Relaxed structures from a DFT study of N on B's site in free-standing monolayer h-BN

They can include metastable forms and reference structures, such as a clean host or a free molecule. Learned potentials proposed many of the starting structures, and made any amorphous part.

A slab (B80N82), relaxed in HSE06:
162
Lattice="22.4557 0 0 -11.2278 19.4472 0 0 0 16" pbc="T T F"
B 7.476 -0.001 7.745
B 9.978 -0.001 7.737
B 12.478 -0.001 7.737
B 14.98 -0.001 7.745
B 0 4.305 7.743
N -2.49 5.748 7.741
N 0 5.748 7.723
N 2.49 5.748 7.741
B -3.737 6.474 7.746
B -1.245 6.473 7.724
B 1.245 6.473 7.723
B 3.738 6.474 7.745
N -3.74 7.917 7.732
N -1.247 7.915 7.713
N 1.247 7.915 7.713
N 3.74 7.917 7.732
B -4.988 8.641 7.738
B -2.494 8.639 7.718
B 0 8.638 7.708
B 2.494 8.639 7.717
B 4.988 8.641 7.737
N -4.991 10.083 7.73
N -2.495 10.081 7.71
N 0 10.08 7.702
N 2.495 10.081 7.71
N 4.991 10.083 7.729
B -6.238 10.807 7.738
B -3.743 10.804 7.716
B -1.248 10.802 7.703
B 1.248 10.802 7.703
B 3.743 10.804 7.716
B 6.239 10.807 7.738
N -6.241 12.249 7.733
N -3.745 12.246 7.71
N -1.248 12.244 7.699
N 1.248 12.244 7.699
N 3.745 12.246 7.71
N 6.242 12.249 7.732
B -7.49 12.973 7.747
B -4.993 12.968 7.718
B -2.497 12.966 7.703
B 0 12.965 7.698
B 2.497 12.966 7.703
B 4.993 12.968 7.718
B 7.49 12.973 7.746
N -7.495 14.417 7.742
N -4.996 14.41 7.713
N -2.498 14.407 7.702
N 0 14.406 7.699
N 2.498 14.407 7.702
N 4.996 14.41 7.713
N 7.495 14.417 7.742
B -6.245 15.132 7.724
B -3.747 15.128 7.708
B -1.249 15.126 7.702
B 1.249 15.126 7.702
B 3.747 15.128 7.708
B 6.245 15.132 7.724
N -6.25 16.573 7.723
N -3.749 16.569 7.712
N -1.25 16.567 7.709
N 1.25 16.567 7.709
N 3.75 16.569 7.712
N 6.25 16.573 7.723
B -7.5 17.295 7.743
B -5 17.289 7.723
B -2.5 17.287 7.717
B 0 17.287 7.715
B 2.5 17.287 7.717
B 5 17.289 7.723
B 7.5 17.295 7.743
N -5.005 18.729 7.74
N -2.501 18.728 7.731
N 0 18.727 7.728
N 2.501 18.728 7.731
N 5.005 18.729 7.74
B 2.462 0.01 7.833
B 4.97 0 7.766
B 17.485 0 7.766
B 19.994 0.01 7.834
N 0 1.383 7.844
N 4.983 1.439 7.8
N 7.481 1.44 7.762
N 9.979 1.44 7.751
N 12.477 1.44 7.751
N 14.975 1.44 7.762
N 17.472 1.439 7.8
B 1.239 2.127 7.833
B 21.216 2.127 7.833
B 3.738 2.158 7.834
B 6.233 2.159 7.783
B 8.73 2.159 7.761
B 11.228 2.16 7.756
B 13.726 2.159 7.761
B 16.223 2.159 7.783
B 18.718 2.158 7.835
N -1.237 3.573 7.76
N 1.237 3.573 7.76
N 3.738 3.596 7.8
N 6.234 3.599 7.786
N 8.731 3.6 7.77
N 11.228 3.6 7.766
N 13.725 3.6 7.771
N 16.222 3.599 7.786
N 18.718 3.596 7.801
B -2.486 4.304 7.767
B 2.486 4.304 7.766
B 4.986 4.318 7.783
B 7.483 4.32 7.776
B 9.979 4.321 7.77
B 12.476 4.321 7.77
B 14.973 4.32 7.776
B 17.47 4.318 7.784
N 4.987 5.758 7.763
N 7.483 5.761 7.771
N 9.98 5.762 7.772
N 12.476 5.762 7.773
N 14.972 5.761 7.771
N 17.469 5.758 7.763
B 6.235 6.481 7.762
B 8.732 6.482 7.77
B 11.228 6.482 7.773
B 13.724 6.482 7.77
B 16.221 6.481 7.762
N 6.236 7.922 7.752
N 8.732 7.923 7.767
N 11.228 7.924 7.773
N 13.724 7.923 7.767
N 16.219 7.922 7.752
B 7.484 8.644 7.757
B 9.98 8.644 7.771
B 12.476 8.644 7.771
B 14.972 8.644 7.758
N 7.486 10.085 7.752
N 9.98 10.086 7.772
N 12.475 10.086 7.772
N 14.97 10.085 7.753
B 8.733 10.807 7.763
B 11.228 10.807 7.778
B 13.723 10.807 7.763
N 8.734 12.249 7.764
N 11.228 12.249 7.788
N 13.721 12.249 7.765
B 9.981 12.97 7.785
B 12.475 12.97 7.785
N 9.982 14.412 7.802
N 12.473 14.412 7.802
B -8.743 15.142 7.768
B 8.743 15.142 7.768
B 11.228 15.131 7.837
N -8.752 16.59 7.761
N 8.752 16.59 7.761
B 10.006 17.31 7.835
B 12.45 17.31 7.835
N -7.516 18.732 7.759
N 7.516 18.732 7.76
N -10.03 18.756 7.844
N 10.03 18.756 7.844
N 2.493 1.439 7.889
N 19.963 1.439 7.89
N 11.228 16.569 7.892
N 0 0 8.302

A slab (B80N82, charge -1, net moment 1 μB), relaxed in r2SCAN+rVV10:
162
Lattice="22.4948 0 0 -11.2474 19.4811 0 0 0 16" pbc="T T F"
N 9.902 18.705 7.229
B 9.948 17.37 7.595
B 8.77 19.411 7.595
N 8.712 16.576 7.761
B 7.476 17.303 7.79
N 7.464 18.737 7.761
N 17.506 1.427 7.91
N 20.025 1.39 7.893
B 18.786 2.118 7.937
N 7.48 14.423 7.947
N 9.989 14.447 7.908
B 8.729 15.163 7.877
B 11.227 15.21 7.935
N 6.22 16.578 7.898
N 11.217 16.647 7.892
N 4.983 18.747 7.948
B 6.249 19.459 7.878
N 15.002 1.436 8.001
B 16.267 2.148 7.97
B 13.759 2.159 8.039
N 13.758 3.605 8.048
N 16.26 3.596 8
N 18.767 3.576 8.004
B -2.471 4.283 8.022
B 15.014 4.32 8.027
B 17.521 4.303 8.006
N -2.485 5.743 8.021
N 15.008 5.768 8.031
N 17.51 5.756 8.014
B -3.733 6.47 8.014
B -1.243 6.472 8.037
B 13.76 6.494 8.047
B 16.261 6.483 8.018
N -3.744 7.923 8.011
N -1.249 7.923 8.03
N 13.754 7.941 8.037
N 16.253 7.932 8.014
B -2.497 8.646 8.018
B -0.002 8.647 8.047
B -4.993 8.652 8.01
B 12.504 8.669 8.047
B 15.003 8.662 8.02
N -5.001 10.1 8.007
N -2.503 10.094 8.018
N -0.006 10.093 8.048
N 10.001 10.112 8.047
N 12.499 10.113 8.029
N 14.996 10.109 8.013
B -6.251 10.831 8.009
B -3.753 10.821 8.013
B -1.256 10.816 8.035
B 8.75 10.836 8.038
B 11.249 10.842 8.025
B 13.746 10.841 8.017
N -6.258 12.277 8.011
N -3.757 12.266 8.018
N -1.259 12.26 8.042
N 6.24 12.262 8.034
N 8.745 12.274 7.999
N 11.245 12.283 7.998
N 13.739 12.286 8.012
B -7.51 13.012 8.013
B -5.008 12.995 8.018
B -2.508 12.986 8.035
B 4.989 12.983 8.04
B 7.49 12.992 7.995
B 9.994 13.013 7.968
B 12.487 13.022 8.004
N -5.01 14.438 8.03
N -2.51 14.429 8.048
N 4.981 14.42 8.014
N -7.516 14.457 8.02
N 12.481 14.465 8.002
B 3.736 15.144 8.031
B 6.233 15.145 7.952
B -8.774 15.2 8.021
B -6.264 15.169 8.036
B -3.76 15.156 8.047
N 3.731 16.584 8.015
B 2.49 17.31 8.041
B 4.986 17.306 7.953
N 2.492 18.753 8.036
B 3.749 19.472 7.997
B 5 0.01 8.126
B 7.5 0.004 8.094
B 9.999 0 8.082
N 7.511 1.448 8.106
N 10.006 1.445 8.09
N 12.503 1.441 8.064
B 21.279 2.074 8.081
B 6.262 2.171 8.131
B 8.758 2.168 8.102
B 11.257 2.165 8.084
N -1.221 3.554 8.06
N 1.268 3.602 8.126
N 6.264 3.616 8.129
N 8.761 3.613 8.111
N 11.259 3.61 8.093
B 0.009 4.299 8.087
B 2.509 4.325 8.126
B 5.012 4.337 8.131
B 7.51 4.336 8.117
B 10.01 4.334 8.105
B 12.511 4.329 8.074
N 0.006 5.754 8.064
N 2.507 5.771 8.093
N 5.01 5.78 8.105
N 7.51 5.78 8.11
N 10.009 5.778 8.106
N 12.508 5.775 8.073
B 1.251 6.48 8.073
B 3.753 6.493 8.094
B 6.257 6.5 8.101
B 8.758 6.502 8.105
B 11.259 6.5 8.087
N 1.249 7.928 8.063
N 3.751 7.936 8.082
N 6.254 7.942 8.089
N 8.756 7.945 8.093
N 11.255 7.945 8.073
B 2.497 8.651 8.072
B 5 8.659 8.081
B 7.504 8.666 8.083
B 10.005 8.67 8.073
N 2.493 10.095 8.07
N 4.996 10.1 8.071
N 7.5 10.107 8.062
B 1.243 10.815 8.062
B 3.743 10.818 8.07
B 6.246 10.825 8.057
N 1.239 12.258 8.066
N 3.738 12.258 8.064
B -0.01 12.982 8.059
B 2.489 12.981 8.066
N -0.012 14.425 8.067
N 2.485 14.422 8.061
B -1.26 15.149 8.063
B 1.239 15.146 8.066
N -8.78 16.646 8.059
N -6.261 16.609 8.063
N -3.757 16.598 8.063
N -1.258 16.593 8.071
N 1.238 16.589 8.065
B -7.519 17.339 8.086
B -5.01 17.324 8.073
B -2.507 17.317 8.073
B -0.007 17.313 8.071
B 12.436 17.391 8.08
N -7.494 18.778 8.126
N -4.996 18.766 8.093
N -2.499 18.761 8.083
N -0.003 18.757 8.073
B 1.25 19.478 8.058
B 2.509 0.03 8.247
N 5.02 1.454 8.161
B 1.281 2.158 8.248
B 3.771 2.177 8.214
N 3.769 3.62 8.161
N 0.068 1.414 8.316
N 2.541 1.467 8.312
N -9.988 18.832 8.316
N 0.106 0.061 8.771

A slab (B80N82, charge -2), relaxed in r2SCAN+rVV10:
162
Lattice="22.4948 0 0 -11.2474 19.4811 0 0 0 16" pbc="T T F"
N 9.896 18.701 7.025
B 9.952 17.397 7.477
B 8.795 19.401 7.477
N 8.715 16.584 7.701
B 7.482 17.307 7.724
N 7.473 18.736 7.701
N 17.512 1.425 7.834
N 20.038 1.38 7.83
N 9.99 14.453 7.834
B 8.732 15.175 7.802
N 6.219 16.578 7.811
N 11.214 16.663 7.829
B 6.261 19.455 7.803
N 15.005 1.435 7.906
B 16.276 2.143 7.894
B 18.805 2.105 7.883
B 13.763 2.157 7.941
N 16.264 3.594 7.947
B 8.749 10.84 7.94
N 6.238 12.262 7.922
N 8.745 12.277 7.905
N 11.244 12.288 7.946
B 4.988 12.983 7.924
B 7.49 12.996 7.894
B 9.994 13.023 7.894
N 2.483 14.42 7.946
N 4.979 14.419 7.897
N 7.48 14.425 7.854
B 3.736 15.144 7.912
B 6.234 15.147 7.852
B 11.226 15.233 7.882
N 3.729 16.583 7.898
B 2.49 17.309 7.925
B 4.988 17.306 7.853
N 4.985 18.746 7.855
N 2.492 18.752 7.923
B 3.753 19.469 7.895
B 9.997 -0.001 8.009
N 10.004 1.444 8.012
N 12.503 1.44 7.958
B 8.755 2.167 8.048
B 11.257 2.163 7.987
N 8.759 3.612 8.044
N 11.258 3.609 7.992
N 13.759 3.604 7.96
N 18.773 3.57 7.985
B -2.462 4.273 8.033
B 10.008 4.332 8.013
B 12.512 4.328 7.981
B 15.019 4.317 7.968
B 17.53 4.296 7.983
N -2.483 5.74 8.044
N 7.508 5.779 8.044
N 10.008 5.778 8.007
N 12.508 5.774 7.992
N 15.009 5.766 7.997
N 17.512 5.752 8.018
B -3.73 6.466 8.036
B 6.254 6.498 8.047
B 8.756 6.501 8.013
B 11.259 6.5 7.997
B 13.761 6.493 8
B 16.265 6.48 8.016
N -3.744 7.921 8.048
N 3.75 7.935 8.037
N 6.253 7.942 8.011
N 8.755 7.945 7.991
N 11.255 7.945 7.992
N 13.754 7.941 8.011
N 16.253 7.931 8.032
B -0.003 8.645 8.048
B 2.495 8.65 8.033
B -4.992 8.65 8.044
B 4.998 8.658 8.008
B 7.502 8.667 7.986
B 10.004 8.672 7.98
B 12.504 8.671 8
B 15.004 8.662 8.025
N -2.504 10.093 8.049
N -0.007 10.092 8.032
N 2.492 10.094 8.005
N 4.994 10.099 7.977
N 7.499 10.107 7.957
N 10.001 10.114 7.96
N 12.499 10.115 7.996
N 14.995 10.11 8.032
B -6.252 10.833 8.044
B -1.256 10.815 8.036
B 1.242 10.814 8.009
B 3.742 10.817 7.979
B 6.245 10.826 7.951
B 11.249 10.848 7.968
B 13.745 10.846 8.016
N -6.259 12.278 8.048
N -3.758 12.265 8.049
N -1.26 12.26 8.027
N 1.238 12.257 7.991
N 3.736 12.257 7.954
N 13.738 12.289 8.017
B -7.513 13.018 8.036
B -2.51 12.985 8.036
B -0.011 12.981 8.003
B 2.488 12.98 7.964
B 12.485 13.033 7.983
N -2.51 14.429 8.032
N -0.013 14.424 7.992
N -7.517 14.46 8.044
N 12.478 14.472 7.984
B -1.261 15.149 8.01
B 1.237 15.145 7.964
B -8.778 15.212 8.033
B -3.762 15.156 8.049
N -1.259 16.592 8.006
N 1.236 16.588 7.955
B -2.509 17.317 8.033
B -0.008 17.313 7.98
N -2.5 18.76 8.038
N -0.004 18.756 7.978
B 1.251 19.476 7.952
B 7.496 0.002 8.08
N 7.508 1.447 8.089
B 21.297 2.049 8.093
B 6.255 2.168 8.146
N -1.219 3.548 8.085
N 6.262 3.615 8.13
B 0.007 4.292 8.128
B 5.006 4.333 8.146
B 7.507 4.334 8.073
N 0.006 5.753 8.093
N 2.505 5.77 8.11
N 5.008 5.778 8.089
B -1.242 6.468 8.064
B 1.249 6.477 8.086
B 3.75 6.49 8.08
N -1.249 7.923 8.056
N 1.248 7.928 8.054
B -2.497 8.644 8.052
N -5.002 10.1 8.051
B -3.753 10.82 8.05
B -5.01 12.996 8.052
N -5.011 14.438 8.057
B -6.267 15.171 8.065
N -6.262 16.609 8.094
N -3.758 16.598 8.055
N -8.784 16.651 8.085
B -7.527 17.341 8.128
B -5.014 17.324 8.087
B 12.423 17.419 8.093
N -4.998 18.766 8.11
B 4.992 0.008 8.175
N 5.017 1.453 8.218
N 1.266 3.599 8.189
N 3.767 3.618 8.218
B 2.503 4.319 8.174
N -7.497 18.778 8.19
B 3.76 2.171 8.299
B 2.494 0.02 8.357
N 0.06 1.409 8.437
N 2.537 1.464 8.439
B 1.265 2.15 8.357
N -9.997 18.829 8.437
N 0.119 0.068 8.975

A slab (B80N82), relaxed in HSE06:
162
Lattice="22.4557 0 0 -11.2278 19.4472 0 0 0 16" pbc="T T F"
B 7.477 0 7.743
B 9.978 0 7.731
B 12.479 0 7.729
B 14.981 0 7.737
N 9.979 1.44 7.742
N 12.478 1.44 7.74
B 11.229 2.16 7.744
B 13.726 2.16 7.749
B 0.001 4.305 7.744
N -2.489 5.749 7.738
N 0.001 5.749 7.724
N 2.49 5.749 7.741
B -3.737 6.475 7.739
B -1.245 6.473 7.722
B 1.246 6.473 7.724
B 3.738 6.475 7.743
B 16.221 6.481 7.749
N -3.74 7.918 7.726
N -1.246 7.916 7.712
N 1.247 7.916 7.713
N 3.741 7.918 7.729
N 6.237 7.922 7.743
N 13.724 7.924 7.75
N 16.22 7.922 7.739
B -4.987 8.641 7.729
B -2.493 8.639 7.714
B 0.001 8.638 7.708
B 2.494 8.639 7.717
B 4.989 8.641 7.732
B 7.485 8.644 7.745
B 14.972 8.644 7.743
N -4.99 10.084 7.722
N -2.494 10.081 7.708
N 0.001 10.081 7.702
N 2.496 10.081 7.709
N 4.991 10.084 7.723
N 7.486 10.086 7.741
N 14.971 10.086 7.739
B -6.238 10.807 7.729
B -3.742 10.804 7.712
B -1.247 10.803 7.702
B 1.248 10.803 7.703
B 3.744 10.804 7.713
B 6.239 10.807 7.73
B 8.734 10.807 7.75
B 13.723 10.807 7.749
N -6.241 12.25 7.725
N -3.744 12.246 7.707
N -1.248 12.244 7.699
N 1.249 12.244 7.699
N 3.746 12.246 7.707
N 6.242 12.25 7.725
B -7.489 12.973 7.739
B -4.993 12.969 7.714
B -2.496 12.966 7.702
B 0.001 12.965 7.698
B 2.497 12.966 7.701
B 4.994 12.969 7.713
B 7.49 12.973 7.738
N -7.494 14.417 7.737
N -4.995 14.41 7.711
N -2.497 14.407 7.702
N 0.001 14.407 7.699
N 2.499 14.407 7.7
N 4.997 14.41 7.709
N 7.495 14.417 7.735
B -6.244 15.133 7.722
B -3.746 15.129 7.707
B -1.248 15.127 7.702
B 1.25 15.127 7.701
B 3.748 15.129 7.704
B 6.246 15.133 7.719
N -6.249 16.573 7.723
N -3.749 16.569 7.712
N -1.249 16.568 7.708
N 1.25 16.568 7.707
N 3.75 16.569 7.708
N 6.25 16.573 7.719
B -7.499 17.295 7.743
B -4.999 17.29 7.723
B -2.499 17.288 7.716
B 0.001 17.287 7.712
B 2.5 17.288 7.713
B 5 17.29 7.718
B 7.5 17.295 7.739
N -5.004 18.729 7.74
N -2.5 18.728 7.728
N 0.001 18.728 7.723
N 2.502 18.728 7.724
N 5.006 18.729 7.735
B 2.462 0.01 7.835
B 4.971 0.001 7.767
B 17.486 0.001 7.761
B 19.995 0.01 7.831
N 0.001 1.384 7.844
N 4.984 1.439 7.8
N 7.481 1.44 7.758
N 14.976 1.44 7.752
N 17.473 1.439 7.794
B 1.24 2.127 7.835
B 21.217 2.127 7.833
B 3.739 2.158 7.836
B 6.233 2.159 7.78
B 8.731 2.16 7.753
B 16.224 2.159 7.774
B 18.718 2.158 7.83
N -1.236 3.573 7.759
N 1.237 3.573 7.762
N 3.739 3.597 7.801
N 6.235 3.6 7.781
N 8.732 3.601 7.76
N 11.229 3.601 7.751
N 13.726 3.601 7.756
N 16.222 3.6 7.775
N 18.718 3.597 7.795
B -2.485 4.305 7.763
B 2.486 4.305 7.767
B 4.986 4.319 7.78
B 7.483 4.32 7.767
B 9.98 4.321 7.756
B 12.477 4.321 7.754
B 14.974 4.32 7.762
B 17.471 4.319 7.774
N 4.988 5.759 7.759
N 7.484 5.761 7.76
N 9.98 5.762 7.756
N 12.477 5.762 7.755
N 14.973 5.761 7.756
N 17.469 5.759 7.753
B 6.236 6.481 7.754
B 8.732 6.482 7.756
B 11.229 6.483 7.755
B 13.725 6.482 7.753
N 8.733 7.924 7.752
N 11.229 7.924 7.755
B 9.981 8.645 7.754
B 12.476 8.645 7.753
N 9.981 10.086 7.756
N 12.476 10.086 7.756
B 11.229 10.807 7.762
N 8.735 12.249 7.753
N 11.229 12.249 7.775
N 13.722 12.249 7.753
B 9.982 12.971 7.774
B 12.475 12.971 7.774
N 9.983 14.412 7.794
N 12.474 14.412 7.795
B -8.742 15.143 7.763
B 8.744 15.143 7.761
B 11.229 15.131 7.83
N -8.752 16.59 7.759
N 8.753 16.59 7.756
B 10.006 17.311 7.831
B 12.451 17.311 7.833
N -7.515 18.732 7.761
N 7.516 18.732 7.756
N -10.029 18.756 7.844
N 10.031 18.756 7.842
N 2.494 1.44 7.892
N 19.963 1.44 7.888
N 11.228 16.569 7.888
N 0 0 8.302

A slab (B80N82, charge -1, net moment 1 μB), relaxed in HSE06:
162
Lattice="22.4557 0 0 -11.2278 19.4472 0 0 0 16" pbc="T T F"
N 9.898 18.68 7.202
B 9.934 17.346 7.56
B 8.762 19.377 7.56
N 8.698 16.549 7.697
B 7.464 17.274 7.712
N 7.453 18.706 7.699
B 8.714 15.138 7.808
N 6.208 16.549 7.797
B 6.239 19.425 7.811
N 14.976 1.433 7.942
N 17.477 1.425 7.865
N 19.994 1.387 7.883
B 16.24 2.143 7.926
B 18.756 2.113 7.919
N 8.73 12.253 7.933
B 7.476 12.969 7.915
B 9.976 12.992 7.921
N 4.971 14.394 7.917
N 7.466 14.397 7.857
N 9.973 14.423 7.861
B 3.728 15.117 7.943
B 6.221 15.119 7.853
B 11.208 15.187 7.918
N 3.723 16.555 7.921
N 11.198 16.622 7.883
B 4.976 17.275 7.857
N 4.974 18.714 7.863
B 3.742 19.437 7.925
N 12.481 1.438 8.023
B 13.735 2.155 7.99
N 13.734 3.598 8.007
N 16.232 3.589 7.977
N 18.736 3.568 8.01
B 12.489 4.321 8.036
B 14.988 4.312 8.001
B 17.491 4.294 8.007
N 17.479 5.744 8.037
N 12.486 5.764 8.039
N 14.982 5.757 8.023
B 13.735 6.483 8.032
B 16.233 6.471 8.035
N 11.235 7.931 8.036
N 13.729 7.927 8.035
N 16.224 7.918 8.049
B 14.977 8.647 8.044
B 9.987 8.655 8.029
B 12.482 8.654 8.03
N 4.986 10.082 8.042
N 7.486 10.089 8.009
N 9.983 10.094 7.999
N 12.477 10.096 8.02
N 14.969 10.091 8.049
B 3.736 10.799 8.043
B 6.234 10.805 8.003
B 8.734 10.818 7.98
B 11.229 10.824 7.997
B 13.721 10.823 8.035
N 3.73 12.236 8.009
N 6.228 12.24 7.958
N 11.225 12.263 7.973
N 13.714 12.265 8.037
B 2.484 12.957 8.023
B 4.979 12.959 7.961
B 12.465 13.001 8.006
N 2.479 14.396 7.998
N 12.458 14.441 8.01
B 1.236 15.119 8.028
N 1.235 16.56 8.019
B 2.485 17.279 7.97
N 2.487 18.72 7.969
B 1.247 19.443 8.017
B 9.981 0 8.096
N 9.988 1.442 8.099
B 21.241 2.065 8.112
B 8.743 2.164 8.134
B 11.237 2.161 8.062
N -1.219 3.544 8.109
N 8.745 3.607 8.129
N 11.238 3.603 8.063
B -2.466 4.273 8.058
B 9.992 4.326 8.09
N -2.481 5.731 8.074
N 0.005 5.742 8.135
N 7.496 5.77 8.123
N 9.991 5.768 8.076
B -3.727 6.458 8.061
B -1.242 6.459 8.104
B 1.247 6.468 8.141
B 3.746 6.481 8.148
B 6.246 6.489 8.124
B 8.742 6.49 8.085
B 11.239 6.489 8.05
N -3.738 7.908 8.075
N -1.247 7.908 8.103
N 1.246 7.913 8.118
N 3.744 7.922 8.112
N 6.243 7.928 8.085
N 8.74 7.931 8.054
B -4.985 8.636 8.067
B -2.494 8.63 8.091
B -0.003 8.631 8.107
B 2.492 8.636 8.103
B 4.99 8.643 8.081
B 7.49 8.651 8.05
N -4.993 10.082 8.077
N -2.5 10.075 8.096
N -0.007 10.074 8.097
N 2.488 10.077 8.077
B -6.241 10.812 8.068
B -3.747 10.801 8.091
B -1.254 10.796 8.096
B 1.24 10.796 8.079
N -3.752 12.244 8.099
N -1.258 12.238 8.094
N 1.236 12.236 8.061
N -6.249 12.256 8.078
B -7.499 12.991 8.064
B -5.001 12.972 8.096
B -2.505 12.963 8.1
B -0.011 12.959 8.075
N -7.505 14.433 8.078
N -5.003 14.413 8.11
N -2.507 14.404 8.105
N -0.013 14.399 8.066
B -6.255 15.142 8.111
B -3.755 15.129 8.117
B -1.258 15.123 8.088
B -8.761 15.175 8.061
N -8.769 16.62 8.112
N -6.252 16.58 8.143
N -3.752 16.569 8.131
N -1.257 16.564 8.09
B -2.503 17.287 8.117
B -0.008 17.283 8.057
B 12.409 17.363 8.114
N -2.495 18.728 8.127
N -0.003 18.724 8.058
B 4.991 0.01 8.217
B 7.486 0.004 8.161
N 7.497 1.445 8.172
B 6.251 2.168 8.211
N 1.264 3.594 8.206
N 6.253 3.61 8.2
B 0.008 4.29 8.154
B 2.504 4.317 8.21
B 5.003 4.329 8.206
B 7.497 4.328 8.152
N 2.502 5.76 8.166
N 5 5.77 8.162
B -7.509 17.309 8.16
B -5.003 17.293 8.152
N -7.483 18.745 8.211
N -4.988 18.734 8.177
B 2.502 0.029 8.321
N 5.011 1.451 8.257
B 1.276 2.152 8.319
B 3.764 2.173 8.307
N 3.762 3.614 8.253
N 0.066 1.404 8.368
N 2.534 1.463 8.394
N -9.979 18.803 8.37
N 0.101 0.059 8.798

A slab (B80N82, charge -1, net moment 1 μB), relaxed in HSE06:
162
Lattice="22.4557 0 0 -11.2278 19.4472 0 0 0 16" pbc="T T F"
N 0 10.08 7.649
B 1.248 10.802 7.649
N -2.49 5.747 7.75
N 0 5.747 7.725
N 2.49 5.748 7.743
B -3.738 6.474 7.745
B -1.245 6.472 7.716
B 1.245 6.472 7.712
B 3.738 6.474 7.735
N -3.74 7.917 7.706
N -1.247 7.914 7.681
N 1.247 7.915 7.677
N 3.74 7.917 7.696
N 6.236 7.922 7.721
N 8.732 7.923 7.744
N 16.219 7.922 7.733
B -4.988 8.641 7.707
B -2.494 8.638 7.681
B 0 8.637 7.666
B 2.494 8.638 7.673
B 4.988 8.641 7.696
B 7.484 8.644 7.722
B 9.98 8.644 7.744
B 12.476 8.644 7.748
B 14.971 8.644 7.733
N -4.991 10.083 7.687
N -2.495 10.081 7.662
N 2.495 10.081 7.654
N 4.991 10.083 7.674
N 7.486 10.085 7.705
N 9.98 10.086 7.734
N 12.475 10.086 7.738
N 14.97 10.085 7.716
B -6.239 10.806 7.698
B -3.743 10.803 7.671
B -1.248 10.802 7.654
B 3.743 10.804 7.66
B 6.239 10.807 7.685
B 8.733 10.807 7.718
B 11.228 10.807 7.739
B 13.723 10.807 7.726
N -6.242 12.249 7.695
N -3.745 12.246 7.671
N -1.248 12.244 7.658
N 1.248 12.244 7.654
N 3.745 12.246 7.661
N 6.242 12.25 7.683
N 8.734 12.249 7.719
N 11.228 12.249 7.748
N 13.721 12.249 7.727
B -7.489 12.973 7.715
B -4.993 12.968 7.688
B -2.497 12.966 7.673
B 0 12.965 7.666
B 2.497 12.966 7.666
B 4.993 12.968 7.677
B 7.49 12.973 7.706
B 9.981 12.97 7.748
N -7.495 14.417 7.727
N -4.996 14.41 7.703
N -2.498 14.407 7.695
N 0 14.406 7.692
N 2.498 14.407 7.69
N 4.996 14.41 7.695
N 7.495 14.418 7.72
B -6.245 15.133 7.724
B -3.747 15.128 7.713
B -1.249 15.126 7.71
B 1.249 15.126 7.708
B 3.747 15.128 7.708
B 6.245 15.133 7.718
N -6.25 16.573 7.749
N -3.749 16.569 7.743
N -1.25 16.567 7.743
N 1.25 16.567 7.743
N 3.749 16.569 7.742
N 6.25 16.574 7.747
B 4.971 0.001 7.821
B 7.476 0 7.801
B 9.978 -0.001 7.797
B 12.478 -0.001 7.801
B 14.979 0 7.81
B 17.485 0.001 7.83
N 7.481 1.44 7.819
N 9.979 1.44 7.813
N 12.477 1.44 7.819
N 14.975 1.44 7.832
B 6.233 2.159 7.836
B 8.73 2.16 7.818
B 11.228 2.16 7.819
B 13.725 2.16 7.828
B 16.223 2.159 7.85
N -1.237 3.572 7.8
N 1.237 3.572 7.795
N 3.738 3.597 7.84
N 6.234 3.6 7.828
N 8.731 3.6 7.818
N 11.228 3.601 7.82
N 13.725 3.6 7.827
N 16.222 3.6 7.841
B -2.486 4.304 7.8
B 0 4.305 7.769
B 2.486 4.304 7.793
B 4.986 4.319 7.813
B 7.483 4.321 7.81
B 9.98 4.321 7.81
B 12.476 4.321 7.815
B 14.973 4.321 7.821
B 17.47 4.319 7.825
N 4.987 5.758 7.768
N 7.483 5.761 7.782
N 9.98 5.762 7.791
N 12.476 5.762 7.794
N 14.972 5.761 7.792
N 17.469 5.758 7.779
B 6.235 6.481 7.756
B 8.732 6.482 7.772
B 11.228 6.483 7.78
B 13.724 6.482 7.779
B 16.22 6.481 7.768
N 11.228 7.924 7.757
N 13.724 7.923 7.752
B 12.475 12.97 7.751
N 9.982 14.412 7.78
N 12.473 14.412 7.782
B -8.743 15.143 7.762
B 8.743 15.143 7.758
B 11.228 15.13 7.826
N -8.752 16.59 7.781
N 8.752 16.591 7.779
B -7.499 17.295 7.777
B -4.999 17.289 7.761
B -2.499 17.287 7.758
B 0 17.287 7.759
B 2.499 17.287 7.76
B 4.999 17.289 7.763
B 7.499 17.295 7.778
N -7.515 18.732 7.812
N -5.005 18.729 7.794
N -2.501 18.728 7.787
N 0 18.727 7.788
N 2.501 18.727 7.792
N 5.005 18.729 7.801
N 7.515 18.732 7.817
B 2.462 0.01 7.887
B 19.994 0.01 7.892
N 0 1.383 7.893
N 2.493 1.439 7.945
N 4.984 1.439 7.856
N 17.472 1.439 7.87
B 1.239 2.127 7.881
B 21.216 2.127 7.886
B 3.738 2.159 7.886
B 18.717 2.159 7.897
N 18.718 3.597 7.851
N 11.228 16.568 7.906
B 10.006 17.31 7.862
B 12.45 17.31 7.862
N -10.03 18.755 7.891
N 10.03 18.755 7.892
N 19.963 1.439 7.953
N 0 -0.001 8.351
